Relaxed structures: Im-3m W(110) on Pnma NiGe(001)

10 cells of W(110) on 4 of NiGe(001), with [001] along [1-10]; the film is strained by +4.3% and −1.0% in the plane and −1.1% along its normal. The learned potential PET-MAD placed the film on the substrate, for up to three pairs of terminations. DFT then relaxed up to 6 Å on each side of the interface, with the rest of the substrate held and the rest of the film rigid, and the same atoms of each slab alone.

The interface (Ge32Ni32W60), relaxed in r2SCAN+rVV10:
124
Lattice="3.4257 5.3152 0 -10.2771 5.3152 0 0 0 38.4" pbc="T T F"
Ge -2.564 1.619 7.671
Ge 0.861 1.619 7.671
Ge -5.99 6.934 7.671
Ge -2.564 6.934 7.671
Ni -7.705 5.44 8.221
Ni -4.279 5.44 8.221
Ni -0.854 5.44 8.221
Ni 2.572 5.44 8.221
Ni -4.279 2.711 8.8
Ni -0.854 2.711 8.8
Ni -7.705 8.026 8.8
Ni -4.279 8.026 8.8
Ge -5.992 4.287 9.323
Ge -2.566 4.287 9.323
Ge 0.86 4.287 9.323
Ge -5.992 9.603 9.323
Ge -0.853 1.052 10.429
Ge -7.705 6.367 10.429
Ge -4.279 6.367 10.429
Ge -0.853 6.367 10.429
Ni -2.568 2.647 10.999
Ni 0.858 2.647 10.999
Ni -5.994 7.962 10.999
Ni -2.568 7.962 10.999
Ni -9.418 5.281 11.648
Ni -5.992 5.281 11.648
Ni -2.566 5.281 11.648
Ni 0.859 5.281 11.648
Ge -4.281 3.677 12.281
Ge -0.856 3.677 12.281
Ge -7.707 8.993 12.281
Ge -4.281 8.993 12.281
Ge -2.572 1.641 13.255
Ge 0.866 1.629 13.277
Ge -5.984 6.961 13.276
Ge -2.563 6.971 13.257
Ni -7.698 5.336 13.943
Ni 2.584 5.333 13.884
Ni -4.269 5.365 13.887
Ni -0.852 5.36 13.869
Ni -4.287 2.688 14.547
Ni -0.878 2.669 14.509
Ni -7.696 7.968 14.546
Ni -4.25 8.036 14.566
Ge -2.555 4.331 15.147
Ge 0.848 4.299 15.135
Ge -5.954 4.334 15.212
Ge -6.003 9.591 15.228
Ge -0.955 0.971 16.147
Ge -4.153 6.343 16.155
Ge -0.867 6.329 16.179
Ge -7.673 6.353 16.274
Ni 0.79 2.516 16.551
Ni -2.612 2.589 16.625
Ni -5.834 7.947 16.921
Ni -2.597 7.965 16.852
Ni 0.818 5.299 17.51
Ni -9.591 5.353 17.509
Ni -5.806 5.503 17.516
Ni -2.455 5.349 17.553
Ge -0.877 3.463 17.83
Ge -7.837 8.819 17.797
Ge -4.22 3.638 17.92
Ge -7.616 4.012 17.853
W -2.308 2.081 19.68
W 0.506 2.066 19.701
W -4.364 7.363 19.721
W -7.036 7.36 19.802
W -1.645 7.353 19.792
W -6.055 4.704 19.89
W -8.813 4.767 19.923
W -3.317 4.798 19.932
W -0.575 4.866 19.871
W 2.187 4.892 19.863
W -0.393 0.823 21.986
W -4.163 3.407 22.013
W -1.418 3.433 21.974
W 1.313 3.445 21.963
W -7.93 6.085 22.003
W -5.187 6.071 22.001
W -2.449 6.093 22.028
W 0.299 6.117 21.999
W -6.233 8.716 21.986
W -3.488 8.701 22.006
W -2.272 2.101 24.205
W 0.467 2.106 24.197
W -6.05 4.749 24.205
W -3.305 4.749 24.21
W -8.79 4.757 24.202
W -0.562 4.756 24.194
W 2.178 4.757 24.189
W -7.076 7.412 24.206
W -4.341 7.408 24.207
W -1.591 7.409 24.215
W -0.393 0.767 26.412
W -4.161 3.425 26.412
W -1.421 3.425 26.412
W 1.32 3.425 26.412
W -7.93 6.082 26.412
W -5.189 6.082 26.412
W -2.448 6.082 26.412
W 0.292 6.082 26.412
W -6.217 8.74 26.412
W -3.476 8.74 26.412
W -2.276 2.097 28.62
W 0.464 2.097 28.62
W -8.785 4.755 28.62
W -6.044 4.755 28.62
W -3.304 4.755 28.62
W -0.563 4.755 28.62
W 2.177 4.755 28.62
W -7.072 7.412 28.62
W -4.332 7.412 28.62
W -1.591 7.412 28.62
W -0.392 0.769 30.737
W -4.16 3.427 30.737
W -1.419 3.427 30.737
W 1.321 3.427 30.737
W -7.928 6.085 30.737
W -5.188 6.085 30.737
W -2.447 6.084 30.737
W 0.293 6.084 30.737
W -6.215 8.742 30.737
W -3.475 8.742 30.737

The strained slab of Im-3m W(110) alone (W60), relaxed in r2SCAN+rVV10:
60
Lattice="3.4257 5.3152 0 -10.2771 5.3152 0 0 0 24" pbc="T T F"
W -2.269 2.106 6.565
W 0.472 2.106 6.565
W -8.778 4.764 6.565
W -6.037 4.764 6.565
W -3.297 4.764 6.565
W -0.556 4.764 6.565
W 2.184 4.764 6.565
W -7.065 7.422 6.565
W -4.324 7.422 6.565
W -1.584 7.421 6.565
W -0.385 0.777 8.679
W -4.153 3.435 8.679
W -1.413 3.435 8.679
W 1.328 3.435 8.679
W -7.922 6.093 8.679
W -5.181 6.093 8.679
W -2.44 6.093 8.679
W 0.3 6.093 8.679
W -6.209 8.75 8.679
W -3.468 8.75 8.679
W -2.269 2.106 10.9
W 0.471 2.106 10.9
W -8.778 4.764 10.9
W -6.037 4.764 10.9
W -3.297 4.764 10.9
W -0.556 4.764 10.9
W 2.184 4.764 10.9
W -7.065 7.422 10.9
W -4.325 7.422 10.9
W -1.584 7.422 10.9
W -0.385 0.777 13.107
W -4.153 3.435 13.107
W -1.413 3.435 13.107
W 1.328 3.435 13.107
W -7.922 6.093 13.107
W -5.181 6.093 13.107
W -2.441 6.093 13.107
W 0.3 6.093 13.107
W -6.209 8.75 13.107
W -3.468 8.75 13.107
W -2.268 2.107 15.315
W 0.472 2.107 15.315
W -8.777 4.765 15.315
W -6.037 4.765 15.315
W -3.296 4.765 15.315
W -0.555 4.765 15.315
W 2.185 4.765 15.315
W -7.064 7.423 15.315
W -4.324 7.423 15.315
W -1.583 7.423 15.315
W -0.384 0.779 17.432
W -4.152 3.437 17.432
W -1.412 3.437 17.432
W 1.329 3.437 17.432
W -7.92 6.095 17.432
W -5.18 6.095 17.432
W -2.439 6.095 17.432
W 0.301 6.095 17.432
W -6.208 8.752 17.432
W -3.467 8.752 17.432
